Relaxed crystal structures

ZnBe31O32 (P-43m), relaxed in r2SCAN:
{"group": "P-43m", "cell": {"a": 7.643}, "sites": [["Zn", "1a", 0, 0, 0], ["Be", "1b", 0.5, 0.5, 0.5], ["Be", "3c", 0, 0.5, 0.5], ["Be", "3d", 0.5, 0, 0], ["Be", "12i", 0.2548, 0.2548, 0.002], ["Be", "12i", 0.2508, 0.2508, 0.5006], ["O", "4e", 0.1417, 0.1417, 0.1417], ["O", "4e", 0.6248, 0.6248, 0.6248], ["O", "12i", 0.1251, 0.1251, 0.625], ["O", "12i", 0.6221, 0.6221, 0.1259]]}

ZnBe26O27 (F-43m), relaxed in r2SCAN:
{"group": "F-43m", "cell": {"a": 11.482}, "sites": [["Zn", "4a", 0, 0, 0], ["Be", "48h", 0.169, 0.169, 0.0011], ["Be", "24f", 0.3332, 0, 0], ["Be", "16e", 0.3332, 0.3332, 0.3332], ["Be", "16e", 0.6667, 0.6667, 0.6667], ["O", "16e", 0.0938, 0.0938, 0.0938], ["O", "24g", 0.0835, 0.25, 0.25], ["O", "48h", 0.0833, 0.0833, 0.7501], ["O", "16e", 0.4166, 0.4166, 0.4166], ["O", "4d", 0.75, 0.75, 0.75]]}

ZnBe31O32 (P3m1), relaxed in r2SCAN:
{"group": "P3m1", "cell": {"a": 10.837, "c": 4.395}, "sites": [["Zn", "1a", 0, 0, 0.006], ["Be", "6e", 0.2555, -0.0013, 0.0013], ["Be", "3d", 0.2506, 0.7494, -0.0001], ["Be", "3d", 0.5001, 0.4999, 0.0004], ["Be", "3d", 0.7498, 0.2502, 0], ["Be", "3d", 0.0871, 0.9129, 0.5088], ["Be", "1b", "1/3", "2/3", 0.5004], ["Be", "3d", 0.5835, 0.4165, 0.5002], ["Be", "3d", 0.8331, 0.1669, 0.5001], ["Be", "6e", 0.0834, 0.4181, 0.5009], ["O", "1a", 0, 0, 0.4417], ["O", "6e", 0.2518, 0.0004, 0.3772], ["O", "3d", 0.2501, 0.7499, 0.378], ["O", "3d", 0.5003, 0.4997, 0.3776], ["O", "3d", 0.7498, 0.2502, 0.3778], ["O", "3d", 0.096, 0.904, 0.8735], ["O", "1b", "1/3", "2/3", 0.8778], ["O", "3d", 0.5835, 0.4165, 0.8779], ["O", "3d", 0.8334, 0.1666, 0.8779], ["O", "6e", 0.0837, 0.4206, 0.8776]]}

ZnBe31O32 (I-4m2), relaxed in r2SCAN:
{"group": "I-4m2", "cell": {"a": 10.809, "c": 7.64}, "sites": [["Zn", "2a", 0, 0, 0], ["Be", "2b", 0, 0, 0.5], ["Be", "8i", 0.2543, 0, 0.0013], ["Be", "4f", 0, 0.5, 0.0008], ["Be", "8g", 0.2481, 0.2481, 0], ["Be", "8i", 0.2514, 0, 0.5013], ["Be", "16j", 0.1285, 0.1264, 0.2562], ["Be", "8h", 0.125, 0.625, 0.25], ["Be", "8h", 0.3758, 0.8758, 0.25], ["O", "8i", 0.1418, 0, 0.1426], ["O", "8i", 0.3778, 0, 0.1245], ["O", "16j", 0.1244, 0.2491, 0.1262], ["O", "16j", 0.3734, 0.2471, 0.1209], ["O", "8i", 0.3753, 0, 0.6262], ["O", "8i", 0.1251, 0, 0.6242]]}

MgZn3O4 (P63mc), relaxed in r2SCAN:
{"group": "P6_3mc", "cell": {"a": 6.486, "c": 5.186}, "sites": [["Mg", "2b", "1/3", "2/3", 0], ["Zn", "6c", 0.8342, 0.1658, -0.0004], ["O", "2b", "1/3", "2/3", 0.3806], ["O", "6c", 0.8326, 0.1674, 0.3819]]}

ZnBe31O32 (P3m1), relaxed in r2SCAN:
{"group": "P3m1", "cell": {"a": 5.417, "c": 17.62}, "sites": [["Zn", "1a", 0, 0, 0.0047], ["Be", "3d", 0.4977, 0.5023, -0.0021], ["Be", "1a", 0, 0, 0.2521], ["Be", "3d", 0.5003, 0.4997, 0.2533], ["Be", "1a", 0, 0, 0.5004], ["Be", "3d", 0.4999, 0.5001, 0.5004], ["Be", "1a", 0, 0, 0.7486], ["Be", "3d", 0.5005, 0.4995, 0.7476], ["Be", "1c", "2/3", "1/3", 0.1256], ["Be", "3d", 0.1693, 0.8307, 0.1302], ["Be", "1c", "2/3", "1/3", 0.3771], ["Be", "3d", 0.1665, 0.8335, 0.3766], ["Be", "1c", "2/3", "1/3", 0.6239], ["Be", "3d", 0.1665, 0.8335, 0.6242], ["Be", "1c", "2/3", "1/3", 0.8723], ["Be", "3d", 0.1691, 0.8309, 0.8713], ["O", "1a", 0, 0, 0.1104], ["O", "3d", 0.4993, 0.5007, 0.095], ["O", "1a", 0, 0, 0.3461], ["O", "3d", 0.5005, 0.4995, 0.3467], ["O", "1a", 0, 0, 0.5939], ["O", "3d", 0.4999, 0.5001, 0.594], ["O", "1a", 0, 0, 0.8432], ["O", "3d", 0.5009, 0.4991, 0.8408], ["O", "1c", "2/3", "1/3", 0.2209], ["O", "3d", 0.1688, 0.8312, 0.2234], ["O", "1c", "2/3", "1/3", 0.4705], ["O", "3d", 0.1666, 0.8334, 0.4702], ["O", "1c", "2/3", "1/3", 0.7172], ["O", "3d", 0.1664, 0.8336, 0.7179], ["O", "1c", "2/3", "1/3", 0.9682], ["O", "3d", 0.1819, 0.8181, 0.9637]]}

ZnBe31O32 (P-4m2), relaxed in r2SCAN:
{"group": "P-4m2", "cell": {"a": 10.809, "c": 3.821}, "sites": [["Zn", "1a", 0, 0, 0], ["Be", "1b", 0.5, 0.5, 0], ["Be", "2g", 0, 0.5, -0.0035], ["Be", "4j", 0.256, 0, 0.0075], ["Be", "4k", 0.2505, 0.5, -0.0022], ["Be", "4h", 0.2518, 0.2518, 0], ["Be", "4i", 0.1304, 0.1304, 0.5], ["Be", "4i", 0.3755, 0.3755, 0.5], ["Be", "8l", 0.1256, 0.3764, 0.4964], ["O", "4j", 0.1419, 0, 0.2851], ["O", "4j", 0.3785, 0, 0.2555], ["O", "4k", 0.1255, 0.5, 0.246], ["O", "4k", 0.3753, 0.5, 0.2491], ["O", "8l", 0.1267, 0.2526, 0.2418], ["O", "8l", 0.3757, 0.2506, 0.2526]]}
